Relaxed structures: amorphous In79Zn11Zr10 oxide

A learned potential made each cell by melting and quenching, and DFT then relaxed it at 0 K.

A cell of the glass, with its volume free (In32O60Zn4Zr4), relaxed in r2SCAN+rVV10:
100
Lattice="11.0499 0 0 0 11.0499 0 0 0 11.0499" pbc="T T T"
O 6.491 1.83 0.092
In 4.271 5.99 0.432
In 8.372 6.964 0.414
O 10.601 8.116 0.468
O 3.48 0.037 0.659
In 1.782 3.83 0.728
O 5.89 9.876 0.665
O 1.456 1.784 0.777
In 7.435 3.508 0.901
O 2.092 6.132 0.873
O 9.035 10.906 0.861
Zn 5.313 0.715 1.044
O 3.841 3.936 0.979
O 8.945 5.075 1.018
Zr 10.471 1.25 1.221
In 3.921 9.049 1.339
Zn 7.531 9.933 1.634
O 0.617 10.453 1.839
O 4.942 7.357 1.868
O 8.546 8.291 2.133
O 6.223 4.562 2.211
O 8.789 2.517 2.259
O 0.58 4.217 2.372
Zr 10.876 8.667 2.477
In 2.246 0.594 2.559
O 5.641 1.64 2.859
Zr 4.58 3.472 2.909
In 9.675 4.861 2.919
In 1.716 6.126 2.973
O 10.686 6.7 3.072
O 1.86 8.25 3.061
O 3.844 10.238 3.063
O 0.012 1.472 3.217
Zn 5.683 6.245 3.213
O 2.803 2.474 3.356
O 3.677 5.502 3.451
O 7.154 10.469 3.555
In 7.682 1.5 3.739
In 0.936 3.137 4.166
O 10.122 9.398 4.227
Zn 5.301 10.856 4.198
In 8.128 8.652 4.255
O 6.929 6.965 4.438
In 2.944 9.117 4.655
O 5.039 3.974 4.803
O 1.965 11.012 4.802
In 10.938 0.192 4.94
O 9.926 4.264 4.869
O 1.445 5.1 4.885
O 8.986 0.701 5.403
O 4.927 9.151 5.449
O 7.317 2.645 5.455
In 3.392 5.044 5.602
O 4.59 0.769 5.828
O 0.452 2.161 5.946
In 9.241 2.781 6.232
In 5.383 2.632 6.275
In 6.05 7.445 6.281
In 0.06 5.428 6.435
O 7.784 8.822 6.381
O 2.278 8.361 6.459
In 2.324 1.175 6.664
O 3.209 3.154 6.726
O 4.534 6.167 6.847
O 10.459 7.353 6.802
In 8.337 10.687 7.129
O 0.443 10.917 7.136
In 4.861 10.312 7.304
Zr 0.629 8.9 7.443
O 1.893 5.696 7.504
O 7.265 6.237 7.592
O 10.187 3.979 7.703
O 8.865 1.51 8.057
In 8.75 7.53 8.088
O 6.576 0.069 8.199
O 5.685 3.144 8.22
O 5.174 8.421 8.154
O 3.111 10.922 8.232
In 3.309 7.236 8.287
O 9.696 9.457 8.292
In 2.514 4.037 8.564
In 10.81 1.525 8.731
O 1.752 2.107 8.818
In 6.101 5.104 8.867
O 1.419 8.133 9.095
In 7.052 1.902 9.184
O 3.976 5.345 9.419
O 9.724 6.41 9.678
O 7.682 3.919 9.833
In 9.757 4.329 9.755
O 0.906 4.614 10.025
In 2.302 0.483 10.114
In 5.891 8.49 10.111
O 7.992 8.529 10.065
O 0.238 0.04 10.153
In 0.727 6.731 10.449
In 9.784 9.681 10.39
O 3.835 8.011 10.504
O 10.037 2.442 10.61
O 6.352 6.397 10.613

A cell of the glass, with its volume free (In32O61Zn5Zr4), relaxed in r2SCAN+rVV10:
102
Lattice="11.0509 0 0 0 11.0509 0 0 0 11.0509" pbc="T T T"
O 6.496 1.445 0.085
O 3.882 0.869 0.209
Zn 5.978 7.116 0.166
In 9.235 8.548 0.25
In 6.322 3.494 0.419
In 8.41 0.897 0.521
In 9.161 5.23 0.472
O 7.557 9.962 0.513
In 1.198 7.317 0.559
O 10.016 10.597 0.765
O 7.845 7.161 0.996
O 2.468 8.918 1.087
O 5.202 8.866 1.127
In 0.221 2.065 1.289
O 4.763 6.377 1.462
In 3.47 2.267 1.71
O 10.686 8.224 1.817
O 1.716 3.329 2.018
O 7.57 4.519 1.971
O 5.06 3.506 2.131
O 2.108 6.479 2.196
In 6.951 8.846 2.236
O 9.087 1.982 2.265
O 10.323 5.278 2.263
O 1.024 0.468 2.362
Zr 3.653 7.961 2.423
In 10.57 10.11 2.78
In 5.867 5.425 2.869
O 6.59 10.713 3.248
In 9.849 7.036 3.337
In 9.079 3.978 3.373
In 1.359 4.952 3.424
O 3.643 9.857 3.393
O 8.654 8.722 3.53
O 3.588 1.558 3.687
O 5.962 7.581 3.722
In 7.895 1.099 3.882
In 2.006 0.152 4.14
O 9.624 0.093 4.39
O 3.221 7.319 4.427
Zr 4.903 10.971 4.451
O 0.345 6.627 4.647
O 0.66 9.582 4.649
O 10.815 3.911 4.691
O 8.671 5.778 4.713
O 5.901 1.757 4.942
In 4.259 3.177 4.917
O 5.491 4.956 4.862
O 8.276 2.871 4.956
O 2.614 4.443 5.038
In 7.3 8.586 5.164
O 0.809 1.245 5.497
In 1.685 7.957 5.687
Zn 7.186 5.334 5.837
In 4.646 6.855 5.812
O 3.372 0.026 5.933
In 10.139 2.292 5.911
O 5.818 9.878 5.88
In 10.343 5.487 6.151
Zr 10.296 10.292 6.222
O 6.627 7.12 6.544
O 8.709 9.113 6.571
O 8.602 0.895 6.722
In 6.933 2.267 6.673
O 3.807 2.807 6.995
O 3.525 8.328 7.036
In 2.07 1.27 7.146
O 0.334 8.725 7.128
In 2.434 4.526 7.183
O 1.019 6.113 7.231
O 6.927 4.213 7.396
O 9.893 3.66 7.527
O 4.105 5.713 7.595
In 4.62 10.174 7.641
O 0.048 0.407 7.762
O 9.311 6.423 7.899
O 5.92 1.131 8.098
In 7.678 7.997 8.23
O 1.504 3.014 8.257
Zn 7.739 0.195 8.405
Zn 8.523 4.684 8.507
O 3.158 0.433 8.684
Zn 5.653 5.036 8.694
Zr 0.153 7.426 8.716
O 6.591 9.75 8.798
In 3.754 7.398 8.95
In 4.32 2.097 9.083
In 10.784 2.562 9.208
O 9.398 8.836 9.243
O 5.921 6.923 9.328
O 9.075 1.097 9.566
In 10.613 10.655 9.647
O 1.941 6.726 9.68
O 4.087 9.355 9.675
O 0.895 9.099 9.911
O 4.849 3.818 9.989
O 7.662 4.607 10.205
O 0.893 1.104 10.507
O 10.409 6.691 10.595
In 2.446 10.455 10.63
In 5.623 10.426 10.793
O 10.223 3.38 11.039

A cell of the glass, with its volume free (In32O60Zn4Zr4), relaxed in r2SCAN+rVV10:
100
Lattice="10.9953 0 0 0 10.9953 0 0 0 10.9953" pbc="T T T"
In 5.531 3.539 0.131
O 10.131 0.609 0.34
O 10.426 8.804 0.343
O 7.778 10.525 0.364
O 5.921 5.571 0.517
In 3.271 0.284 0.594
O 10.163 6.128 0.631
O 3.543 4.402 0.719
O 1.823 6.653 0.791
In 8.424 1.502 1.245
O 7.405 7.701 1.217
O 5.223 10.82 1.346
O 4.42 7.752 1.396
O 9.428 3.283 1.501
Zn 6.723 9.461 1.654
In 0.074 10.213 1.711
O 2.428 1.844 1.835
In 0.336 2.571 1.902
Zn 0.773 5.632 1.928
O 2.154 10.047 1.898
O 5.327 2.637 2.188
In 9.128 7.239 2.27
In 5.803 6.484 2.45
Zr 3.532 3.462 2.651
In 3.522 8.86 2.927
O 0.11 0.842 3.058
O 1.246 4.11 3.079
O 9.911 9.074 3.124
O 7.984 1.085 3.227
In 5.816 0.806 3.279
O 4.279 5.2 3.276
O 10.733 6.503 3.387
O 6.78 9.705 3.596
In 2.113 0.697 3.66
O 7.438 6.714 3.78
O 4.068 10.733 3.931
O 4.647 7.595 4.176
O 3.481 2.357 4.33
O 8.995 4.116 4.273
In 8.772 10.237 4.447
O 2.031 9.182 4.472
In 10.923 4.869 4.754
In 0.422 7.931 4.781
In 8.448 2.311 5.064
In 3.711 5.898 5.139
In 6.293 8.283 5.209
O 6.387 1.544 5.331
O 1.564 6.256 5.448
In 7.693 5.344 5.455
O 9.559 0.729 5.672
O 1.592 0.829 5.746
O 5.614 4.717 5.843
In 3.271 10.298 5.87
In 4.73 2.811 5.97
O 10.232 9.009 6.016
O 9.568 6.215 6.214
O 7.689 9.534 6.189
Zn 1.69 2.643 6.44
O 3.07 4.082 6.394
O 0.293 3.962 6.579
O 6.851 6.895 6.726
O 4.97 9.337 6.656
O 8.157 3.58 6.847
In 0.1 10.706 6.809
In 6.301 10.984 6.868
O 4.315 1.022 7.023
O 3.736 6.78 7.071
In 8.747 7.851 7.447
In 1.973 5.532 7.529
O 2.191 9.897 7.605
In 9.769 4.784 7.845
In 5.392 5.643 7.874
O 1.743 2.316 8.414
In 3.865 8.536 8.381
O 7.112 0.751 8.548
O 10.149 0.204 8.578
In 3.024 0.611 8.667
In 7.572 2.774 8.715
O 10.362 8.408 8.83
O 0.408 5.729 8.887
O 8.4 6.041 8.925
O 5.9 3.969 8.985
O 3.295 5.13 9.19
O 7.756 8.818 9.214
O 9.535 3.235 9.348
O 5.168 7.161 9.451
O 4.39 10.232 9.614
In 0.088 1.696 9.71
O 2.429 7.704 9.672
Zr 9.327 9.88 9.928
In 2.614 3.401 10.06
In 7.14 6.996 10.241
Zr 0.469 7.312 10.194
O 1.681 0.339 10.278
In 6.063 0.286 10.32
O 4.165 1.906 10.313
O 7.069 2.186 10.812
Zn 9.851 4.365 10.93
Zr 3.659 6.441 10.918
O 0.746 3.343 10.966

A cell of the glass, with its volume free (In32O61Zn5Zr4), relaxed in r2SCAN+rVV10:
102
Lattice="11.0553 0 0 0 11.0553 0 0 0 11.0553" pbc="T T T"
In 1.157 3.159 0.178
O 10.937 8.264 0.222
O 2.82 10.46 0.193
In 8.037 1.517 0.278
In 4.446 2.653 0.308
O 4.672 8.432 0.491
O 9.111 5.637 0.607
O 6.08 0.741 0.85
O 0.506 5.015 1.201
O 6.533 6.036 1.176
O 7.632 8.736 1.188
In 9.658 9.645 1.181
O 7.917 3.371 1.343
O 2.554 2.038 1.368
O 10.548 2.297 1.356
In 2.184 0.079 2.103
O 8.509 0.343 2.082
Zr 9.871 4.093 2.104
O 5.07 3.198 2.244
Zn 6.879 10.418 2.171
In 8.258 7.013 2.257
O 0.202 10.571 2.385
In 4.287 8.432 2.508
In 5.212 5.3 2.69
O 2.392 9.094 2.677
Zn 1.254 5.629 2.847
O 3.124 5.075 2.903
O 9.687 8.54 3.119
In 10.089 1.065 3.245
In 6.955 2.795 3.244
In 2.799 2.996 3.265
O 5.482 9.908 3.286
O 9.384 5.618 3.365
O 0.637 3.831 3.5
In 0.644 8.724 3.685
O 3.152 0.952 3.77
O 9.076 2.877 3.861
O 4.548 6.966 3.887
O 6.623 4.654 4.108
O 7.31 7.492 4.114
O 1.241 6.785 4.394
O 6.548 1.303 4.613
In 4.772 0.201 4.743
O 0.46 1.364 4.754
In 8.491 9.014 4.983
O 9.122 10.978 5.044
In 8.249 5.584 5.099
O 3.245 3.632 5.183
In 3.06 5.746 5.195
In 10.865 3.303 5.333
In 5.689 7.755 5.507
O 0.782 9.17 5.807
O 4.181 9.467 5.798
O 9.42 7.456 6.009
In 7.87 1.363 6.217
In 10.894 0.079 6.307
O 9.739 4.755 6.439
O 6.852 9.291 6.392
In 0.324 7.028 6.459
O 4.469 6.452 6.563
In 2.694 2.35 6.665
O 7.089 6.307 6.684
Zn 2.466 9.644 6.702
O 4.503 1.07 6.818
O 9.717 1.951 6.972
O 1.935 5.943 6.999
O 1.79 0.474 7.136
O 6.792 3.289 7.146
O 0.926 3.354 7.173
In 5.66 5.132 7.596
In 5.23 10.087 7.582
O 9.677 10.321 7.893
O 6.889 0.594 7.973
O 4.061 3.688 7.978
In 8.618 6.796 7.958
Zr 5.603 2.201 8.297
Zr 10.067 3.63 8.274
O 10.669 7.063 8.502
O 3.329 9.576 8.554
In 2.372 4.987 8.819
Zn 7.898 10.055 8.83
O 8.652 4.958 9.032
In 2.371 0.37 9.218
Zn 10.322 8.829 9.234
In 10.349 0.66 9.36
O 6.051 9.526 9.434
O 8.313 8.161 9.459
O 0.757 10.055 9.508
O 0.959 1.807 9.649
O 0.365 4.456 9.578
O 6.179 5.928 9.554
O 4.285 1.183 9.713
O 9.147 2.417 9.707
O 2.02 6.679 10.114
O 6.266 3.061 10.159
In 2.133 8.648 10.372
O 8.912 10.782 10.546
O 3.016 3.941 10.551
In 10.971 6.268 10.605
In 6.495 7.768 10.627
Zr 7.452 4.73 10.676
In 4.889 10.474 10.857

A cell of the glass, with its volume free (In32O60Zn4Zr4), relaxed in r2SCAN+rVV10:
100
Lattice="11.0255 0 0 0 11.0255 0 0 0 11.0255" pbc="T T T"
Zr 1.116 3.404 0.044
O 3.831 10.389 0.314
In 2.79 6.209 0.714
O 6.233 0.629 0.922
In 7.863 2.079 0.907
O 1.235 7.5 0.902
In 10.678 0.557 1.053
In 1.993 9.421 1.068
In 7.867 9.996 1.133
O 6.286 3.469 1.187
In 10.323 6.938 1.239
In 6.516 7.218 1.2
O 4.701 6.062 1.48
O 8.988 3.806 1.641
O 3.783 1.961 1.739
O 1.679 4.592 1.783
O 0.758 2.237 1.956
O 8.699 8.103 1.963
O 8.829 0.652 2.071
In 4.796 10.35 2.208
O 0.283 10.046 2.287
O 6.425 9.079 2.493
In 5.562 2.407 2.8
O 3.072 9.401 2.787
In 2.588 3.051 2.972
In 10.859 3.819 3.049
O 10.192 5.834 3.008
O 6.91 6.26 3.019
In 8.137 4.695 3.504
In 4.907 5.853 3.588
O 5.065 0.645 3.744
O 4.323 3.882 3.883
In 7.88 8.005 3.962
O 6.942 3.055 4.232
In 10.743 10.372 4.207
O 4.642 7.715 4.291
O 1.667 6.802 4.515
O 1.438 3.613 4.656
O 9.528 3.646 4.687
In 2.824 8.631 4.691
In 10.628 6.805 4.881
O 9.722 8.699 4.88
O 8.128 0.003 5
O 10.62 1.18 5.018
O 8.574 6.183 5.198
In 6.098 10.816 5.247
O 1.379 9.889 5.436
In 8.632 1.913 5.624
O 5.686 5.73 5.707
O 6.931 8.765 5.665
In 5.486 3.623 5.831
O 4.453 9.773 6.018
In 2.233 5.541 6.095
In 0.775 2.329 6.221
Zr 5.34 7.619 6.306
O 5.378 1.526 6.488
O 0.066 5.578 6.593
O 3.282 7.446 6.619
Zn 8.441 9.86 6.603
In 9.021 4.712 6.679
O 3.606 4.083 6.76
O 7.33 3.421 6.914
O 10.03 2.808 7.237
Zn 0.991 9.646 7.225
In 3.834 0.29 7.276
O 2.311 1.743 7.511
O 8.097 0.728 7.602
O 8.814 8.814 8.119
O 10.935 10.94 8.22
In 6.538 1.947 8.343
O 2.268 5.708 8.344
O 5.748 7.912 8.311
O 2.692 9.945 8.404
O 0.607 8.029 8.48
O 8.968 5.617 8.611
In 2.714 7.746 8.6
Zr 2.973 3.643 8.656
In 0.137 5.831 8.755
In 9.609 1.484 8.875
O 5.171 0.289 9.03
O 0.956 3.74 9.023
In 7.666 7.377 9.181
Zn 1.617 0.454 9.287
O 4.983 3.043 9.394
Zr 10.214 9.297 9.528
In 4.984 9.345 9.831
O 8.013 2.668 9.881
O 2.457 1.973 10.185
O 9.516 7.654 10.446
O 3.599 7.798 10.441
In 8.705 4.587 10.542
O 9.107 10.709 10.543
O 10.602 2.093 10.634
O 3.167 4.498 10.601
O 6.967 5.82 10.625
O 0.787 10.303 10.667
In 4.431 1.399 10.828
O 6.761 8.709 10.756
Zn 5.277 4.504 10.939
O 10.75 5.176 10.85

A cell of the glass, with its volume free (In32O61Zn5Zr4), relaxed in r2SCAN+rVV10:
102
Lattice="10.9814 0 0 0 10.9814 0 0 0 10.9814" pbc="T T T"
O 5.39 3.261 0.119
Zn 1.526 9.914 0.206
O 7.536 7.915 0.285
O 0.412 0.623 0.384
In 7.428 2.63 0.399
In 1.574 2.408 0.658
In 9.288 8.772 0.842
O 0.362 8.514 0.99
In 9.812 4.949 1.146
O 3.53 1.55 1.211
O 2.854 4.071 1.227
O 8.78 10.863 1.184
O 5.739 9.576 1.25
O 4.194 6.871 1.396
O 2.943 9.951 1.416
In 6.421 6.439 1.569
O 9.1 2.839 1.804
In 6.831 0.068 2.062
In 2.326 5.879 2.108
O 6.401 2.085 2.243
Zr 4.413 3.175 2.243
In 10.276 1.04 2.377
O 8.274 5.622 2.439
In 4.22 8.68 2.414
O 5.829 4.638 2.612
O 0.169 5.993 2.583
O 1.179 2.093 2.785
In 2.669 0.368 2.931
O 9.219 8.407 2.998
Zn 7.582 3.613 3.086
Zr 0.293 8.213 3.085
O 2.35 7.642 3.288
O 0.729 10.364 3.279
O 5.92 7.491 3.404
O 3.353 4.684 3.693
O 3.763 1.996 4.018
Zn 9.876 5.225 3.957
O 6.77 10.663 4.039
O 3.772 9.833 4.144
O 9.721 0.972 4.405
In 5.109 5.572 4.412
In 7.844 7.673 4.437
In 1.997 3.198 4.618
O 8.65 3.779 4.637
O 0.309 4.296 5.118
O 0.303 8.413 5.078
O 5.881 3.876 5.429
O 9.165 6.367 5.436
In 2.485 8.263 5.357
In 5.448 9.798 5.393
In 0.369 10.624 5.414
In 8.114 0.228 5.505
O 6.429 6.474 5.745
O 0.971 1.664 5.912
In 10.012 2.66 5.877
O 7.556 9.115 6.016
O 2.076 6.379 6.062
In 4.818 2.323 6.162
In 7.701 4.721 6.282
In 0.022 5.989 6.545
O 2.068 9.991 6.516
O 4.366 8.409 6.551
O 5.641 0.459 6.655
O 8.108 1.939 6.704
O 2.971 3.321 6.651
O 9.775 10.506 6.759
O 9.636 4.322 7.333
Zn 2.724 5.171 7.366
In 5.686 7.113 7.613
Zr 9.001 8.951 7.739
In 1.871 1.871 7.884
O 10.407 7.508 7.89
In 3.293 9.588 8.127
O 6.91 5.235 8.152
In 6.975 1.209 8.34
O 5.322 2.572 8.328
O 1.038 5.599 8.525
O 4.092 5.89 8.534
O 7.432 7.862 8.477
O 10.91 1.787 8.596
O 3.111 0.491 8.841
O 7.978 10.389 8.886
In 9.853 3.529 9.219
O 4.868 8.615 9.224
In 5.393 4.396 9.341
O 2.114 8.681 9.627
O 8.492 1.951 9.729
O 2.574 2.922 9.684
Zr 0.454 7.406 9.705
O 10.129 9.257 9.692
In 9.886 0.37 9.825
In 7.912 6.319 9.782
Zn 1.84 4.658 10.058
In 4.285 1.583 10.18
In 6.478 9.488 10.227
O 6.124 0.623 10.32
In 3.819 7.156 10.347
O 5.869 6.084 10.532
O 8.339 4.423 10.562
O 9.859 6.599 10.686
O 0.162 3.844 10.902
O 1.922 6.368 10.946
